Relaxed structures: Fm-3m Pb(100) on Pm-3m KZnF3(100)

5 cells of Pb(100) on 4 of KZnF3(100), with [031] along [010]; the film is strained by +2.8% and +2.8% in the plane and −4.9% along its normal. The learned potential PET-MAD placed the film on the substrate, for up to three pairs of terminations. DFT then relaxed up to 6 Å on each side of the interface, with the rest of the substrate held and the rest of the film rigid, and the same atoms of each slab alone.

The interface (F60K20Pb25Zn20), relaxed in r2SCAN+rVV10:
125
Lattice="8.0688 0 0 0 8.0688 0 0 0 44.8" pbc="T T F"
F 2.012 2.016 7.231
F 6.047 2.016 7.231
F 2.012 6.05 7.231
F 6.047 6.05 7.231
K 4.032 4.032 7.4
K 8.066 4.032 7.4
K 4.032 8.067 7.4
K 8.066 8.067 7.4
Zn 2.014 2.017 9.224
Zn 6.048 2.017 9.224
Zn 2.014 6.051 9.224
Zn 6.048 6.051 9.224
F 2.014 0 9.267
F 6.048 0 9.267
F 4.032 2.014 9.267
F 8.066 2.014 9.267
F 2.014 4.034 9.267
F 6.048 4.034 9.267
F 4.032 6.049 9.267
F 8.066 6.049 9.267
F 2.016 2.016 11.254
F 6.051 2.016 11.254
K 4.033 4.03 11.29
K 8.067 4.03 11.29
F 2.016 6.05 11.254
F 6.051 6.05 11.254
K 4.033 8.065 11.29
K 8.067 8.065 11.29
F 2.017 0 13.269
F 6.052 0 13.269
F 0 2.017 13.269
Zn 2.017 2.017 13.269
F 4.034 2.017 13.269
Zn 6.052 2.017 13.269
F 2.017 4.034 13.269
F 6.052 4.034 13.269
F 0 6.052 13.269
Zn 2.017 6.052 13.269
F 4.034 6.052 13.269
Zn 6.052 6.052 13.269
K 0 0 15.287
K 4.034 0 15.287
F 2.017 2.017 15.287
F 6.052 2.017 15.287
K 0 4.034 15.287
K 4.034 4.034 15.287
F 2.017 6.052 15.287
F 6.052 6.052 15.287
F 2.017 0 17.304
F 6.052 0 17.304
F 0 2.017 17.304
Zn 2.017 2.017 17.304
F 4.034 2.017 17.304
Zn 6.052 2.017 17.304
F 2.017 4.034 17.304
F 6.052 4.034 17.304
F 0 6.052 17.304
Zn 2.017 6.052 17.304
F 4.034 6.052 17.304
Zn 6.052 6.052 17.304
K 0 0 19.321
K 4.034 0 19.321
F 2.017 2.017 19.321
F 6.052 2.017 19.321
K 0 4.034 19.321
K 4.034 4.034 19.321
F 2.017 6.052 19.321
F 6.052 6.052 19.321
F 2.016 0.001 21.329
F 0.002 2.018 21.346
Zn 2.019 2.017 21.335
F 4.035 2.02 21.331
Zn 6.052 2.015 21.333
F 2.015 4.035 21.349
F 6.055 4.034 21.348
F 4.035 6.048 21.326
Zn 2.018 6.053 21.335
Zn 6.05 6.051 21.333
F 6.054 8.066 21.327
F 8.067 6.05 21.35
F 6.038 1.985 23.35
F 6.018 6.071 23.348
K 0.003 0 23.378
K 4.035 0 23.376
F 2.043 1.996 23.355
K 0.004 4.032 23.374
K 4.034 4.033 23.379
F 2.042 6.082 23.354
F 0.014 2.014 25.319
Zn 6.052 2.011 25.343
F 6.053 4.018 25.309
F 2.019 4.051 25.313
Zn 2.019 6.054 25.349
Zn 6.049 6.051 25.342
F 8.053 6.052 25.305
F 2.033 0.004 25.409
Zn 2.023 2.016 25.352
F 4.046 2.003 25.398
F 4.031 6.063 25.413
F 6.04 8.06 25.407
Pb 4.035 8.002 28.017
Pb 7.285 1.466 28.189
Pb 2.497 3.172 28.201
Pb 5.58 4.753 28.188
Pb 0.785 6.459 28.197
Pb 0.002 3.962 30.173
Pb 1.66 0.745 30.276
Pb 4.856 2.306 30.274
Pb 3.22 5.622 30.269
Pb 6.41 7.182 30.276
Pb 7.264 1.543 32.526
Pb 2.423 3.156 32.526
Pb 5.65 4.77 32.526
Pb 0.809 6.384 32.526
Pb 4.036 7.998 32.526
Pb 1.616 0.733 34.985
Pb 4.844 2.346 34.985
Pb 0.002 3.96 34.985
Pb 3.23 5.574 34.985
Pb 6.457 7.188 34.985
Pb 7.267 1.538 37.237
Pb 2.426 3.152 37.237
Pb 5.653 4.766 37.237
Pb 0.812 6.379 37.237
Pb 4.039 7.993 37.237

The strained slab of Fm-3m Pb(100) alone (Pb25), relaxed in r2SCAN+rVV10:
25
Lattice="8.0688 0 0 0 8.0688 0 0 0 22.4" pbc="T T F"
Pb 7.264 1.537 6.834
Pb 2.423 3.15 6.834
Pb 5.651 4.764 6.834
Pb 0.809 6.378 6.834
Pb 4.037 7.992 6.834
Pb 1.616 0.73 8.907
Pb 4.844 2.343 8.907
Pb 0.003 3.957 8.907
Pb 3.23 5.571 8.907
Pb 6.458 7.185 8.907
Pb 7.263 1.537 11.187
Pb 2.422 3.151 11.187
Pb 5.649 4.765 11.187
Pb 0.808 6.379 11.187
Pb 4.036 7.992 11.187
Pb 1.615 0.728 13.647
Pb 4.843 2.341 13.647
Pb 0.002 3.955 13.647
Pb 3.229 5.569 13.647
Pb 6.457 7.183 13.647
Pb 7.266 1.533 15.899
Pb 2.425 3.147 15.899
Pb 5.652 4.761 15.899
Pb 0.811 6.374 15.899
Pb 4.039 7.988 15.899

The interface (F60K20Pb25Zn20), relaxed in r2SCAN+rVV10:
125
Lattice="8.0688 0 0 0 8.0688 0 0 0 44.8" pbc="T T F"
F 4.028 2.02 7.091
F 8.062 2.02 7.091
F 2.008 4.033 7.089
F 6.042 4.033 7.089
F 4.028 6.055 7.091
F 8.062 6.055 7.091
F 2.008 8.067 7.089
F 6.042 8.067 7.089
Zn 2.01 2.018 7.157
Zn 6.044 2.018 7.157
Zn 2.01 6.052 7.157
Zn 6.044 6.052 7.157
K 4.029 -0.001 9.076
K 8.064 -0.001 9.076
F 2.013 2.017 9.144
F 6.048 2.017 9.144
K 4.029 4.034 9.076
K 8.064 4.034 9.076
F 2.013 6.051 9.144
F 6.048 6.051 9.144
F 2.013 0.002 11.155
F 6.047 0.002 11.155
Zn 2.013 2.019 11.158
F 4.03 2.017 11.154
Zn 6.048 2.019 11.158
F 8.065 2.017 11.154
F 2.013 4.036 11.155
F 6.047 4.036 11.155
Zn 2.013 6.053 11.158
F 4.03 6.051 11.154
Zn 6.048 6.053 11.158
F 8.065 6.051 11.154
K 0 0 13.169
K 4.034 0 13.169
F 2.017 2.017 13.169
F 6.052 2.017 13.169
K 0 4.034 13.169
K 4.034 4.034 13.169
F 2.017 6.052 13.169
F 6.052 6.052 13.169
F 2.017 0 15.186
F 6.052 0 15.186
F 0 2.017 15.186
Zn 2.017 2.017 15.186
F 4.034 2.017 15.186
Zn 6.052 2.017 15.186
F 2.017 4.034 15.186
F 6.052 4.034 15.186
F 0 6.052 15.186
Zn 2.017 6.052 15.186
F 4.034 6.052 15.186
Zn 6.052 6.052 15.186
K 0 0 17.203
K 4.034 0 17.203
F 2.017 2.017 17.203
F 6.052 2.017 17.203
K 0 4.034 17.203
K 4.034 4.034 17.203
F 2.017 6.052 17.203
F 6.052 6.052 17.203
F 2.017 0 19.22
F 6.052 0 19.22
F 0 2.017 19.22
Zn 2.017 2.017 19.22
F 4.034 2.017 19.22
Zn 6.052 2.017 19.22
F 2.017 4.034 19.22
F 6.052 4.034 19.22
F 0 6.052 19.22
Zn 2.017 6.052 19.22
F 4.034 6.052 19.22
Zn 6.052 6.052 19.22
K 0.001 0.001 21.209
K 4.036 0.001 21.213
F 2.012 2.012 21.233
F 6.058 2.011 21.232
K 0 4.035 21.212
K 4.035 4.035 21.198
F 2.012 6.058 21.232
F 6.059 6.057 21.232
F 2.018 0.002 23.23
F 6.055 0 23.23
F 0.002 2.017 23.23
F 4.035 2.01 23.199
F 2.012 4.035 23.199
F 6.061 4.034 23.199
F 0.002 6.053 23.231
F 4.037 6.059 23.198
Zn 2.017 2.017 23.257
Zn 6.054 2.016 23.257
Zn 2.018 6.054 23.257
Zn 6.055 6.053 23.257
K 4.036 4.034 25.009
K 0.003 0.001 25.102
K 4.037 0.003 25.149
K 0.003 4.034 25.149
F 2.035 2.038 25.251
F 6.032 2.033 25.252
F 2.04 6.036 25.252
F 6.038 6.032 25.252
Pb 5.607 2.372 28.118
Pb 2.372 2.465 28.118
Pb 5.698 5.607 28.119
Pb 2.464 5.699 28.117
Pb 0.004 0.004 28.781
Pb 4.035 4.035 30.72
Pb 5.584 0.821 30.916
Pb 0.822 2.486 30.917
Pb 7.249 5.584 30.916
Pb 2.486 7.247 30.916
Pb 0.001 0.001 33.05
Pb 3.229 1.614 33.05
Pb 6.456 3.228 33.05
Pb 1.615 4.842 33.05
Pb 4.843 6.456 33.05
Pb 5.65 0.804 35.51
Pb 0.808 2.418 35.51
Pb 4.036 4.032 35.51
Pb 7.264 5.646 35.51
Pb 2.422 7.259 35.51
Pb 3.232 1.61 37.762
Pb 6.459 3.224 37.762
Pb 1.618 4.837 37.762
Pb 4.845 6.451 37.762
Pb 0.004 8.065 37.762
